Relaxed structures from a DFT study of the reaction Zn-O + H2O → Zn-OH + H-O of one molecule with one Zn-O bond in amorphous Zn2SiO4

They can include metastable forms, forms that only their symmetry keeps from distorting, and reference structures, such as a clean host or a free molecule. Many lattices were held, and may come from another functional. Learned potentials proposed many of the starting structures, and made any amorphous part.

A cell of the film with the gas or its products, at a minimum along the reaction's path (2 H, 65 O, 16 Si and 32 Zn atoms), relaxed in r2SCAN+rVV10:
115
Lattice="11.0656 0.1353 -0.1049 0.1391 10.9908 -0.0523 -0.1065 -0.0518 11.2857" pbc="T T T"
Zn 4.663 1.571 -0.038
O 0.802 1.904 0.046
Si 0.925 6.076 0.043
Zn 9.294 7.909 -0.039
O 2.504 6.384 0.298
O 4.442 8.131 0.324
O 10.061 10.029 0.257
O 11.133 7.508 0.376
Zn 0.837 9.338 0.456
O 7.733 6.912 0.611
O 8.665 3.606 0.749
O 0.485 4.653 0.733
O 7.619 9.868 0.732
O 6.358 2.091 0.782
Zn 6.371 8.362 0.906
O 3.321 1.641 1.408
Zn 1.909 3.018 1.445
Si 9.056 10.21 1.519
Zn 7.779 5.154 1.718
Zn 3.403 8.373 2.005
O 8.787 0.716 2.167
O 1.636 9.215 2.203
O 4.51 10.469 2.408
O 3.029 4.469 2.506
Zn 10.835 4.845 2.515
Zn 6.924 1.369 2.555
O 6.127 5.094 2.625
O 5.601 8.26 2.738
O 9.56 9.192 2.73
Si 3.775 0.971 2.818
O 0.955 6.255 2.918
O 0.725 3.065 3
O 9.161 5.523 3.022
Zn 4.786 3.885 3.139
Zn 0.217 8.035 3.262
O 5.018 1.88 3.379
Si 2.413 5.69 3.405
O 3.415 6.987 3.439
Si 5.482 9.682 3.503
O 6.852 10.494 3.606
Zn 1.257 10.566 3.571
Zn 5.968 6.602 3.763
O 2.668 0.718 3.956
Zn 9.108 0.949 4.083
O 7.64 2.295 4.188
O 7.741 7.464 4.19
O 11.002 1.114 4.26
Si 8.78 6.26 4.419
Zn 8.28 9.281 4.354
Si 0.475 2.506 4.506
O 2.146 5.194 4.934
O 0.88 9.124 4.862
O 4.71 9.455 4.933
O 10.49 3.737 5.015
O 10.186 6.886 5.029
Zn 5.952 2.15 5.226
Zn 3.761 7.709 5.245
O 4.819 3.771 5.26
Zn 8.617 3.39 5.436
O 8.095 5.237 5.482
O 8.94 10.671 5.517
O 1.653 2.445 5.639
Zn 0.328 5.309 5.629
O 5.225 6.414 5.633
Zn 2.41 0.757 6.03
Zn 2.618 3.864 6.325
O 6.436 0.682 6.404
Si 5.085 4.967 6.352
Si 1.326 8.953 6.414
O 2.296 7.624 6.481
Zn 5.085 10.518 6.592
Si 8.024 0.502 6.752
Zn 9.746 7.653 6.811
O 8.65 2.034 6.866
O 7.933 8.265 7.022
O 2.167 10.207 7.003
O 3.929 1.261 7.22
O 6.236 4.458 7.382
O 3.772 4.981 7.393
Zn 7.786 5.593 7.423
O 0.083 8.689 7.443
O 1.02 4.879 7.46
H 4.755 8.258 7.612
O 9.691 5.879 7.763
O 4.705 9.179 7.909
Zn 2.393 6.353 7.955
O 8.424 10.825 8.149
Si 10.882 5.061 8.487
Si 7.707 8.195 8.615
Zn 10.198 9.969 8.587
Zn 9.31 2.07 8.676
Si 3.603 1.41 8.811
O 7.126 6.709 8.889
H 5.777 9.325 8.934
O 1.984 1.512 8.996
Zn 5.126 4.243 9.058
Zn 3.082 9.591 9.114
O 10.637 0.723 9.153
O 10.289 3.717 9.168
O 2.938 7.6 9.356
O 9.117 8.47 9.406
O 6.665 9.223 9.433
O 4.235 2.675 9.606
O 4.151 0.17 9.739
O 0.6 5.813 9.723
Si 0.95 0.834 10.07
O 8.076 1.658 10.214
O 6.752 3.99 10.241
Zn 7.788 10.743 10.16
O 4.687 5.786 10.262
O 1.653 10.307 10.368
Zn 6.638 5.905 10.559
Si 3.639 6.931 10.674
Si 7.384 2.807 11.14
Zn 10.299 3.285 11.131

A cell of the film after the reaction (2 H, 65 O, 16 Si and 32 Zn atoms), relaxed in r2SCAN+rVV10:
115
Lattice="11.0656 0.1353 -0.1049 0.1391 10.9908 -0.0523 -0.1065 -0.0518 11.2857" pbc="T T T"
Zn 9.224 7.916 0.005
O 0.863 1.914 0.053
Zn 4.69 2.114 0.137
Si 0.836 6.125 0.16
O 4.438 8.061 0.325
O 10.126 10.188 0.292
O 2.417 6.471 0.359
Zn 0.876 9.391 0.466
O 7.658 6.902 0.597
O 11.03 7.535 0.565
O 7.704 9.799 0.737
O 8.726 3.715 0.78
O 0.491 4.67 0.836
O 6.432 2.244 0.888
Zn 6.343 8.376 0.929
O 3.338 1.748 1.41
Zn 1.893 3.109 1.525
Si 9.095 10.252 1.551
Zn 7.784 5.224 1.756
Zn 3.408 8.242 2.072
O 8.728 0.743 2.206
O 1.678 9.193 2.201
O 4.534 10.536 2.362
Zn 6.894 1.412 2.638
O 3.067 4.5 2.569
Zn 10.813 4.85 2.632
O 6.124 5.142 2.647
O 5.557 8.293 2.743
O 9.591 9.227 2.748
Si 3.767 1.004 2.806
O 0.722 3.076 3.059
O 9.143 5.574 3.09
O 0.977 6.228 3.07
Zn 4.83 3.923 3.229
Zn 0.239 8.024 3.206
O 4.986 1.9 3.428
Si 5.449 9.731 3.493
Zn 1.202 10.572 3.533
Si 2.445 5.667 3.55
O 3.435 6.975 3.615
O 6.845 10.5 3.616
Zn 5.922 6.644 3.799
O 2.615 0.743 3.891
Zn 9.034 0.969 4.143
O 10.921 1.102 4.191
O 7.545 2.268 4.32
O 7.727 7.493 4.257
Zn 8.289 9.306 4.353
Si 0.405 2.478 4.541
Si 8.757 6.277 4.507
O 0.758 9.159 4.826
O 4.658 9.554 4.905
O 10.423 3.733 5.021
O 2.181 5.031 5.028
O 10.155 6.85 5.167
O 4.838 3.748 5.299
Zn 5.841 2.032 5.354
Zn 8.55 3.418 5.499
Zn 3.842 7.767 5.52
O 8.043 5.265 5.564
O 8.888 10.693 5.577
O 1.515 2.332 5.713
Zn 0.37 5.274 5.707
O 5.264 6.359 5.659
Zn 2.482 0.677 5.95
Zn 2.822 3.568 6.272
Si 1.223 8.904 6.349
Si 5.086 4.943 6.398
O 2.082 7.515 6.393
O 6.371 0.58 6.567
Zn 5.354 10.091 6.732
Si 7.999 0.516 6.83
O 8.568 2.064 6.932
Zn 9.627 7.699 6.875
O 2.191 10.103 6.921
O 3.79 1.771 7.022
O 7.828 8.433 7.082
O 11.068 8.878 7.33
O 6.23 4.442 7.448
O 3.765 4.917 7.429
O 4.575 8.48 7.387
Zn 7.685 5.676 7.508
O 0.891 4.964 7.578
H 5.161 7.802 7.764
O 9.53 6 7.949
Zn 2.378 6.289 7.887
O 8.486 10.896 8.236
Si 3.723 1.341 8.591
Si 10.763 5.165 8.591
Zn 10.227 10.023 8.613
Zn 9.361 2.093 8.701
Si 7.543 8.365 8.667
O 4.41 10.806 8.707
Zn 2.996 9.42 8.763
O 6.867 6.899 8.892
O 10.762 0.776 9.111
O 2.195 1.483 9.123
Zn 5.09 4.175 9.071
O 10.224 3.776 9.232
H 5.695 9.92 9.159
O 2.879 7.534 9.338
O 6.544 9.472 9.446
O 8.945 8.596 9.503
O 4.568 2.36 9.563
O 0.418 5.912 9.864
Si 1.055 0.827 10.092
O 8.161 1.721 10.306
O 6.745 4.031 10.279
O 4.546 5.664 10.313
O 1.73 10.277 10.34
Zn 7.976 10.778 10.258
Zn 6.513 5.944 10.549
Si 3.567 6.901 10.681
Si 7.46 2.895 11.19
Zn 10.353 3.291 11.164

A cell of the film after the gas was taken out (64 O, 16 Si and 32 Zn atoms), relaxed in r2SCAN+rVV10:
112
Lattice="11.0656 0.1353 -0.1049 0.1391 10.9908 -0.0523 -0.1065 -0.0518 11.2857" pbc="T T T"
Si 0.92 6.073 0.025
Zn 4.707 1.681 0.073
O 0.86 1.939 0.071
O 10 9.947 0.184
O 2.479 6.455 0.329
O 11.049 7.478 0.254
O 4.414 8.204 0.327
O 7.715 6.894 0.547
Zn 0.745 9.293 0.586
O 7.524 9.869 0.612
O 8.717 3.6 0.671
O 0.504 4.66 0.735
O 6.392 2.215 0.806
Zn 6.411 8.316 1.041
Si 8.973 10.182 1.422
O 3.332 1.602 1.456
Zn 1.953 3.022 1.47
Zn 7.797 5.138 1.669
O 8.757 0.698 2.058
Zn 3.401 8.426 2.106
O 1.603 9.195 2.29
Zn 6.94 1.401 2.533
O 3.078 4.522 2.483
Zn 10.87 4.822 2.525
O 6.162 5.09 2.623
O 9.488 9.178 2.648
O 4.474 10.416 2.555
O 5.582 8.258 2.812
Si 3.784 0.954 2.879
O 0.968 6.26 2.919
O 0.823 3.082 3.039
O 9.172 5.468 3.011
Zn 4.809 3.895 3.15
Zn 0.151 8.015 3.317
O 5.044 1.873 3.378
Si 2.44 5.716 3.411
O 3.416 7.03 3.504
Si 5.517 9.67 3.629
O 6.885 10.486 3.586
Zn 1.267 10.535 3.697
Zn 5.971 6.57 3.793
O 2.672 0.736 4.012
Zn 9.161 0.959 3.951
O 7.703 2.324 4.13
O 7.757 7.44 4.103
O 11.03 1.141 4.249
Si 8.784 6.244 4.388
Zn 8.308 9.261 4.354
Si 0.554 2.505 4.541
O 2.188 5.179 4.926
O 0.753 9.076 4.907
O 10.57 3.762 5.005
O 10.184 6.893 4.995
O 4.876 9.436 5.13
Zn 6.009 2.174 5.193
O 4.837 3.75 5.272
Zn 8.692 3.41 5.38
Zn 3.82 7.73 5.355
O 9.021 10.708 5.413
O 8.136 5.246 5.497
Zn 0.367 5.361 5.555
O 5.236 6.378 5.642
O 1.705 2.419 5.711
Zn 2.588 0.757 6.074
O 6.551 0.741 6.33
Zn 2.53 3.914 6.411
Si 5.077 4.94 6.374
Si 1.302 8.956 6.439
O 2.272 7.616 6.484
Si 8.145 0.588 6.63
O 8.803 2.089 6.807
Zn 9.789 7.61 6.823
O 7.983 8.208 6.812
O 2.148 10.22 6.896
Zn 5.452 10.393 6.933
O 4.083 0.979 7.375
O 6.238 4.447 7.4
O 0.969 4.945 7.405
O 3.766 4.975 7.43
Zn 7.75 5.658 7.406
O 0.092 8.653 7.527
O 9.639 5.943 7.93
Zn 2.432 6.426 7.993
O 8.528 10.923 8.034
Si 7.385 8.346 8.308
Si 10.885 5.064 8.483
O 6.228 9.488 8.489
Zn 10.153 9.961 8.583
Zn 9.351 1.991 8.687
O 6.878 6.856 8.732
Si 3.69 1.254 8.921
O 2.08 1.352 9.085
O 10.341 3.683 9.129
Zn 5.137 4.197 9.075
O 10.693 0.654 9.264
O 3.11 7.643 9.389
O 8.619 8.742 9.38
O 4.295 2.592 9.621
O 0.723 5.753 9.697
Zn 7.608 10.653 9.892
O 4.281 0.121 9.973
Zn 3.414 9.498 10.016
O 7.988 1.604 10.147
Si 1.006 0.774 10.176
O 6.816 4.023 10.177
O 4.686 5.703 10.398
Zn 6.671 5.955 10.416
O 1.716 10.301 10.643
Si 3.671 6.888 10.734
Si 7.416 2.815 11.078
Zn 10.355 3.296 11.094
Zn 9.109 7.904 11.08

A cell of the film after the gas was taken out (64 O, 16 Si and 32 Zn atoms), relaxed in r2SCAN+rVV10:
112
Lattice="11.0656 0.1353 -0.1049 0.1391 10.9908 -0.0523 -0.1065 -0.0518 11.2857" pbc="T T T"
Zn 9.19 7.937 -0.076
Si 0.9 6.126 0.039
O 0.806 1.916 0.158
Zn 4.622 2.078 0.185
O 2.455 6.541 0.283
O 11.038 7.519 0.347
O 10.094 10.111 0.265
O 4.48 8.112 0.411
Zn 0.817 9.328 0.524
O 7.681 6.884 0.624
O 7.633 9.773 0.641
O 8.696 3.629 0.74
O 0.517 4.697 0.748
O 6.36 2.247 0.917
Zn 6.371 8.316 1.102
O 3.304 1.607 1.468
Zn 1.905 3.052 1.528
Si 9.031 10.232 1.479
Zn 7.772 5.162 1.732
O 8.643 0.72 2.134
Zn 3.412 8.35 2.1
O 1.624 9.189 2.257
O 3.056 4.494 2.524
Zn 10.837 4.884 2.524
Zn 6.83 1.382 2.647
O 4.442 10.42 2.643
O 6.136 5.123 2.674
O 9.552 9.246 2.72
Si 3.729 0.949 2.911
O 5.577 8.275 2.916
O 0.716 3.109 3.03
O 9.162 5.546 3.026
O 0.977 6.258 2.98
Zn 4.808 3.926 3.24
Zn 0.189 8.023 3.306
O 4.945 1.884 3.464
Si 2.427 5.678 3.485
O 3.407 6.99 3.557
Zn 1.158 10.568 3.569
Si 5.471 9.68 3.739
O 6.832 10.512 3.691
Zn 6.025 6.593 3.872
O 2.56 0.749 3.989
Zn 9.006 0.986 4.048
O 10.89 1.124 4.134
O 7.806 7.496 4.172
O 7.528 2.29 4.282
Si 8.815 6.275 4.438
Zn 8.308 9.311 4.393
Si 0.381 2.494 4.5
O 0.799 9.147 4.908
O 10.388 3.744 4.962
O 2.188 5.099 4.989
O 10.239 6.841 5.062
O 4.838 9.447 5.245
O 4.835 3.81 5.288
Zn 5.832 2.1 5.361
Zn 3.823 7.723 5.365
Zn 8.531 3.431 5.459
O 8.074 5.289 5.498
O 8.906 10.754 5.528
Zn 0.362 5.209 5.649
O 1.465 2.393 5.693
O 5.263 6.418 5.714
Zn 2.454 0.768 6.015
Zn 2.689 3.677 6.384
Si 5.09 4.97 6.417
Si 1.294 8.954 6.432
O 2.274 7.636 6.51
O 6.39 0.686 6.563
Si 8.024 0.597 6.767
O 8.623 2.126 6.916
Zn 9.828 7.586 6.864
O 8.019 8.194 6.93
O 2.154 10.212 7.01
O 3.678 1.945 7.092
Zn 5.514 10.221 7.276
O 6.255 4.432 7.422
Zn 7.769 5.637 7.437
O 1.021 4.841 7.485
O 3.793 4.967 7.469
O 0.097 8.697 7.528
O 9.678 5.861 7.843
Zn 2.425 6.327 7.954
O 8.511 10.928 8.148
Si 10.895 5.034 8.515
Si 7.563 8.268 8.477
Si 3.591 1.449 8.63
Zn 10.18 9.995 8.641
O 4.235 10.893 8.655
Zn 9.291 2.033 8.754
O 6.426 9.387 8.813
O 7.052 6.775 8.869
Zn 2.821 9.592 8.973
Zn 5.12 4.192 9.079
O 10.703 0.739 9.212
O 2.079 1.557 9.208
O 10.317 3.69 9.212
O 3.053 7.681 9.308
O 8.878 8.639 9.437
O 4.464 2.415 9.629
O 0.633 5.821 9.719
Zn 7.655 10.636 10.009
Si 0.979 0.852 10.187
O 7.975 1.613 10.255
O 6.72 4.008 10.291
O 4.609 5.748 10.303
Zn 6.579 5.948 10.528
O 1.709 10.328 10.469
Si 3.654 6.994 10.685
Si 7.393 2.823 11.174
Zn 10.331 3.317 11.17

A cell of the film with the gas or its products, at a minimum along the reaction's path (2 H, 65 O, 16 Si and 32 Zn atoms), relaxed in r2SCAN+rVV10:
115
Lattice="11.0656 0.1353 -0.1049 0.1391 10.9908 -0.0523 -0.1065 -0.0518 11.2857" pbc="T T T"
Zn 8.973 7.925 -0.077
Si 0.802 6.15 0.055
O 2.379 6.476 0.349
O 10.011 10.254 0.267
O 10.941 7.583 0.379
Zn 0.761 9.436 0.412
O 3.13 3.641 0.514
O 4.521 7.942 0.529
O 6.371 2.158 0.607
O 7.63 6.607 0.555
O 0.237 4.776 0.694
O 8.655 3.547 0.803
H 3.24 4.368 1.243
O 7.895 9.194 1.161
O 3.389 1.08 1.301
Zn 1.863 2.305 1.276
Zn 6.403 7.989 1.286
Si 9.116 10.123 1.657
Zn 7.928 5.098 1.78
Zn 3.481 8.469 2.143
O 1.662 9.2 2.104
O 8.532 0.612 2.166
Zn 7.005 1.794 2.408
Zn 11.026 4.709 2.538
O 3.398 4.917 2.566
O 4.745 10.263 2.641
Zn 0.193 7.859 2.653
Si 3.882 0.744 2.802
O 10.063 9.466 2.838
O 1.095 2.988 2.909
O 6.427 4.874 2.913
O 1.024 6.191 2.932
O 9.379 5.574 3.03
O 5.658 8.051 3.092
Zn 4.846 3.898 3.222
O 5.038 1.84 3.251
Si 2.516 5.87 3.522
Zn 1.107 10.403 3.54
O 3.192 7.328 3.71
O 2.684 0.598 3.845
Si 5.647 9.512 3.819
Zn 9.038 0.75 4.035
O 10.939 1.114 3.986
Zn 6.297 6.43 3.983
O 7.041 10.24 4.019
O 7.67 2.252 4.181
O 8.012 7.483 4.206
Si 0.614 2.387 4.369
Si 9.042 6.282 4.457
O 10.647 3.711 4.769
O 2.283 5.106 4.941
Zn 5.917 2.083 5.11
Zn 8.755 3.415 5.233
O 10.404 6.85 5.177
Zn 8.116 9.146 5.179
O 4.811 9.435 5.233
O 4.77 3.667 5.287
O 1.426 9.836 5.39
O 8.292 5.255 5.494
Zn 3.928 7.706 5.471
O 1.657 2.23 5.625
Zn 0.497 5.223 5.639
O 5.3 6.297 5.68
O 9.097 10.856 5.739
Zn 2.503 0.44 5.884
Zn 2.732 3.641 6.226
O 6.403 0.795 6.399
Si 5.108 4.855 6.381
O 2.307 7.484 6.526
Si 1.666 8.969 6.735
Si 7.956 0.778 6.784
O 8.624 2.275 6.868
Zn 10.011 7.513 7.011
O 8.253 8.355 6.987
Zn 5.228 10.433 6.98
O 3.876 1.164 7.151
O 6.307 4.342 7.335
O 3.803 4.834 7.414
Zn 7.823 5.536 7.407
O 1.062 4.854 7.492
O 0.235 8.737 7.526
O 2.728 9.879 7.541
Zn 10.166 10.373 7.501
O 9.683 5.857 7.943
Zn 2.551 6.269 8.027
O 8.346 10.981 8.105
O 5.933 9.161 8.161
Si 7.309 8.376 8.366
Si 10.968 5.074 8.535
Zn 9.401 2.249 8.615
Si 3.552 1.318 8.739
O 6.994 6.781 8.658
O 10.597 0.659 8.921
O 1.945 1.483 8.972
Zn 5.209 4.108 9.012
O 10.472 3.711 9.225
O 3.158 7.539 9.432
Zn 3.274 9.477 9.376
O 4.226 2.593 9.494
O 8.29 8.834 9.622
O 4.149 0.123 9.699
O 0.646 5.925 9.716
Si 0.875 0.713 9.926
Zn 8.768 10.76 10.028
O 6.911 3.985 10.056
O 8.338 1.736 10.207
Zn 6.593 5.915 10.328
O 1.609 10.251 10.315
O 4.604 5.573 10.411
Si 3.66 6.828 10.818
H 3.211 3.92 10.91
Si 7.468 2.826 11.033
Zn 4.566 1.49 11.183
O 0.489 1.634 11.235
Zn 10.289 3.273 11.161

A cell of the film after the reaction (2 H, 65 O, 16 Si and 32 Zn atoms), relaxed in r2SCAN+rVV10:
115
Lattice="11.0656 0.1353 -0.1049 0.1391 10.9908 -0.0523 -0.1065 -0.0518 11.2857" pbc="T T T"
Zn 10.407 3.288 -0.091
Zn 8.963 7.953 -0.117
H 3.862 4.1 0.108
Si 0.783 6.105 0.101
O 9.97 10.168 0.24
O 2.395 6.343 0.381
O 10.931 7.531 0.442
Zn 0.756 9.491 0.429
O 7.646 6.618 0.532
O 6.374 2.145 0.606
O 4.471 7.91 0.572
O 3.724 3.392 0.769
O 8.664 3.535 0.768
O 0.323 4.702 0.762
O 7.802 9.228 1.094
Zn 2.005 2.429 1.236
O 3.291 0.926 1.311
Zn 6.383 7.953 1.295
Si 9.051 10.096 1.627
Zn 7.944 5.087 1.742
H 3.052 5.381 1.723
O 8.557 0.615 2.105
O 1.621 9.187 2.111
Zn 3.473 8.518 2.196
Zn 6.986 1.695 2.388
Zn 4.82 3.792 2.405
Zn 11.06 4.697 2.612
O 3.352 5.186 2.639
Zn 0.104 7.879 2.629
O 6.329 4.859 2.735
O 4.734 10.212 2.659
Si 3.857 0.691 2.799
O 9.946 9.43 2.836
O 1.23 3.017 2.928
O 9.365 5.525 3.024
O 0.974 6.252 3.011
O 5.62 7.994 3.099
O 5.007 1.833 3.153
Zn 1.162 10.392 3.559
Si 2.425 6.056 3.707
Si 5.668 9.466 3.816
O 2.723 0.552 3.915
O 10.98 1.115 3.899
Zn 6.234 6.323 3.94
O 3.099 7.501 3.865
O 7.071 10.195 3.931
Zn 9.079 0.748 3.976
O 7.69 2.245 4.117
O 7.97 7.426 4.176
Si 0.671 2.367 4.337
Si 9.01 6.241 4.447
O 10.671 3.688 4.705
Zn 5.907 2.183 5
O 2.255 5.141 5.013
Zn 8.17 9.126 5.099
Zn 8.777 3.388 5.186
O 10.365 6.781 5.199
O 4.735 3.675 5.29
O 4.89 9.434 5.258
O 1.361 9.825 5.416
O 8.247 5.203 5.463
O 1.647 2.209 5.642
Zn 3.994 7.755 5.609
Zn 0.45 5.139 5.722
O 5.305 6.289 5.673
O 9.121 10.85 5.678
Zn 2.487 0.404 5.942
Zn 2.863 3.56 6.095
O 6.438 0.856 6.283
Si 5.101 4.845 6.378
O 2.314 7.492 6.572
Si 7.981 0.794 6.703
O 8.685 2.272 6.822
Si 1.623 8.956 6.756
O 8.217 8.343 6.933
Zn 9.969 7.5 7.01
Zn 5.325 10.502 6.951
O 3.904 1.111 7.145
O 6.302 4.33 7.333
O 3.801 4.837 7.42
Zn 7.798 5.519 7.387
O 0.19 8.712 7.54
Zn 10.17 10.386 7.508
O 1.014 4.87 7.557
O 2.658 9.889 7.565
O 9.63 5.854 7.961
Zn 2.526 6.22 8.026
O 8.342 10.999 8.038
O 5.918 9.173 8.129
Si 7.288 8.373 8.319
Zn 9.379 2.246 8.607
Si 10.909 5.082 8.581
O 6.954 6.786 8.632
Si 3.575 1.283 8.735
O 10.592 0.674 8.948
O 1.962 1.469 8.939
Zn 5.183 4.104 9
O 10.411 3.718 9.265
O 4.279 2.55 9.441
Zn 3.263 9.464 9.375
O 3.118 7.508 9.463
O 8.292 8.833 9.56
O 4.132 0.097 9.723
O 0.565 5.93 9.773
Si 0.898 0.732 9.922
Zn 8.729 10.751 9.987
O 6.897 3.977 10.053
O 8.306 1.709 10.185
Zn 6.617 5.902 10.304
O 1.593 10.253 10.309
O 4.607 5.547 10.467
Si 3.649 6.805 10.831
Si 7.458 2.809 11.02
Zn 4.492 1.544 11.219
O 0.581 1.686 11.234

A cell of the film with the gas or its products, at a minimum along the reaction's path (2 H, 65 O, 16 Si and 32 Zn atoms), relaxed in r2SCAN+rVV10:
115
Lattice="11.0656 0.1353 -0.1049 0.1391 10.9908 -0.0523 -0.1065 -0.0518 11.2857" pbc="T T T"
Zn 10.41 3.247 -0.07
O 0.68 1.712 0.04
Zn 8.97 7.872 -0.047
Si 0.758 6.122 0.092
O 10.032 10.246 0.308
O 2.342 6.468 0.378
O 7.593 6.574 0.543
O 10.917 7.564 0.455
O 4.516 7.873 0.452
Zn 0.777 9.397 0.478
O 6.398 2.064 0.62
O 0.172 4.761 0.733
O 8.635 3.529 0.849
Zn 6.391 7.98 1.231
O 7.937 9.132 1.225
O 3.444 1.4 1.265
Zn 2.044 2.834 1.37
Si 9.146 10.088 1.7
Zn 7.833 5.065 1.783
Zn 3.462 8.262 2.104
O 8.519 0.555 2.231
O 1.702 9.092 2.164
Zn 6.964 1.692 2.452
O 3.093 4.418 2.457
O 4.718 10.352 2.525
Zn 10.834 4.675 2.552
Si 3.845 0.826 2.726
Zn 0.198 7.787 2.702
O 6.254 4.961 2.82
O 0.839 2.947 2.909
O 10.126 9.449 2.865
O 9.248 5.584 3.048
O 0.966 6.087 2.954
O 5.573 8.109 2.999
Zn 4.787 3.854 3.142
O 5.037 1.827 3.297
Si 2.443 5.566 3.419
O 3.369 6.898 3.515
Zn 1.047 10.393 3.509
O 2.612 0.638 3.721
Si 5.539 9.562 3.738
Zn 6.179 6.479 3.943
Zn 8.981 0.738 4.107
O 10.879 1.054 4.103
O 6.929 10.25 4.069
O 7.628 2.243 4.213
O 7.906 7.492 4.243
Si 0.504 2.366 4.408
Si 8.939 6.284 4.483
O 10.558 3.671 4.886
O 2.215 4.974 4.919
O 4.638 9.398 5.113
Zn 5.889 2.025 5.155
O 10.331 6.819 5.172
Zn 8.669 3.398 5.327
O 4.769 3.653 5.262
Zn 3.812 7.598 5.294
Zn 7.977 9.138 5.256
O 1.499 9.82 5.362
O 8.194 5.247 5.504
O 1.624 2.205 5.602
Zn 0.447 5.194 5.657
O 5.26 6.296 5.684
Zn 2.491 0.437 5.751
O 9.022 10.814 5.789
Zn 2.764 3.563 6.181
Si 5.095 4.84 6.361
O 2.246 7.425 6.423
O 6.347 0.74 6.481
Si 1.681 8.934 6.706
Si 7.905 0.731 6.861
O 8.562 2.233 6.937
Zn 5.116 10.295 6.903
Zn 9.997 7.512 7.009
O 8.219 8.3 7.031
O 3.798 1.055 7.105
O 6.294 4.332 7.321
O 3.787 4.772 7.395
Zn 7.783 5.563 7.42
O 1.025 4.886 7.53
O 0.229 8.741 7.472
Zn 10.205 10.402 7.537
O 2.764 9.747 7.572
O 9.642 5.848 7.935
Zn 2.534 6.22 7.95
O 5.916 9.136 8.134
O 8.378 10.943 8.172
Si 7.27 8.341 8.406
Zn 9.44 2.227 8.642
Si 10.923 5.091 8.572
Si 3.593 1.19 8.713
O 6.927 6.752 8.706
O 10.671 0.668 8.962
Zn 5.232 4.024 8.975
O 2.028 1.493 9.099
O 10.458 3.716 9.261
O 4.408 2.412 9.408
O 3.142 7.414 9.395
Zn 3.223 9.364 9.415
O 4.293 10.975 9.633
O 8.226 8.802 9.68
O 0.532 5.974 9.759
Si 0.914 0.719 10.038
O 6.899 3.923 10.082
Zn 8.774 10.721 10.08
H 2.425 3.06 10.162
O 8.395 1.712 10.258
Zn 6.54 5.838 10.351
O 1.628 10.228 10.386
O 4.533 5.427 10.459
Si 3.619 6.732 10.8
O 2.454 3.69 10.911
H 3.313 4.172 10.868
Zn 4.667 1.307 11.117
Si 7.483 2.78 11.067

A cell of the film with the gas or its products, at a minimum along the reaction's path (2 H, 65 O, 16 Si and 32 Zn atoms), relaxed in r2SCAN+rVV10:
115
Lattice="11.0656 0.1353 -0.1049 0.1391 10.9908 -0.0523 -0.1065 -0.0518 11.2857" pbc="T T T"
Zn 10.364 3.31 -0.105
Zn 9 7.866 -0.073
Si 0.785 6.116 0.077
O 10.047 10.315 0.254
O 2.377 6.39 0.351
O 10.941 7.555 0.419
Zn 0.807 9.525 0.421
O 7.638 6.572 0.549
O 4.527 7.875 0.481
O 6.294 2.168 0.627
O 0.241 4.733 0.725
O 8.634 3.502 0.822
Zn 6.428 7.979 1.228
O 7.968 9.153 1.156
O 3.339 1.304 1.406
Si 9.159 10.127 1.646
Zn 2.388 3.064 1.74
Zn 7.879 5.052 1.776
Zn 3.497 8.368 2.114
O 1.704 9.161 2.087
O 8.504 0.587 2.177
Zn 6.916 1.689 2.419
O 3.257 4.606 2.595
Zn 10.913 4.694 2.559
Zn 0.233 7.834 2.618
O 4.693 10.27 2.586
Si 3.828 0.745 2.825
O 10.14 9.487 2.808
O 6.338 4.946 2.858
O 1.002 6.133 2.942
O 0.94 2.994 2.991
O 9.303 5.559 3.041
O 5.638 8.061 3
O 5.017 1.783 3.34
Zn 4.894 3.852 3.266
Si 2.474 5.708 3.511
Zn 1.045 10.395 3.52
O 3.299 7.094 3.604
Si 5.602 9.506 3.751
O 2.632 0.547 3.859
Zn 6.236 6.466 3.976
O 6.99 10.232 3.996
Zn 8.972 0.764 4.058
O 10.876 1.089 4.065
O 7.596 2.236 4.189
O 7.963 7.494 4.205
Si 0.52 2.374 4.458
Si 8.978 6.278 4.464
O 10.557 3.673 4.908
O 2.216 5.037 4.968
Zn 5.857 1.996 5.188
O 10.348 6.829 5.176
Zn 8.032 9.143 5.205
O 4.763 9.342 5.155
Zn 8.648 3.399 5.279
O 4.75 3.629 5.303
Zn 3.854 7.627 5.401
O 1.386 9.777 5.369
O 8.21 5.255 5.486
O 1.622 2.195 5.659
Zn 0.433 5.203 5.675
O 5.263 6.27 5.674
O 9.071 10.812 5.746
Zn 2.455 0.385 5.859
Zn 2.682 3.604 6.275
O 6.401 0.671 6.409
Si 5.085 4.827 6.381
O 2.241 7.408 6.459
Si 1.632 8.903 6.707
Si 7.939 0.716 6.818
O 8.546 2.233 6.896
Zn 5.205 10.277 6.898
O 3.92 0.974 7.033
Zn 9.952 7.522 7
O 8.173 8.309 6.995
O 6.29 4.33 7.329
O 3.776 4.806 7.411
Zn 7.79 5.528 7.411
O 1.024 4.837 7.529
O 0.208 8.698 7.518
O 2.717 9.762 7.525
Zn 10.206 10.386 7.455
O 9.646 5.861 7.92
Zn 2.518 6.233 7.996
O 8.378 10.923 8.132
O 5.882 9.107 8.188
Si 7.258 8.324 8.392
Si 3.669 1.183 8.633
Zn 9.332 2.24 8.641
Si 10.908 5.075 8.552
O 6.945 6.734 8.686
O 10.652 0.737 8.763
O 2.056 1.446 8.794
Zn 5.193 4.108 9.011
O 4.513 2.407 9.248
O 10.364 3.734 9.243
O 3.129 7.456 9.42
Zn 3.288 9.396 9.359
O 4.101 0.04 9.717
Si 0.949 0.713 9.725
O 0.568 5.921 9.744
O 8.237 8.78 9.651
O 6.924 3.943 10.056
Zn 8.678 10.694 10.054
O 1.566 10.253 10.221
O 8.318 1.676 10.256
O 4.579 5.482 10.414
Zn 6.586 5.85 10.35
H 2.952 4.062 10.828
Si 3.647 6.75 10.802
H 1.499 2.464 10.924
O 0.67 1.799 10.973
Zn 4.359 1.709 11.141
Si 7.427 2.779 11.058
O 2.706 3.187 11.16
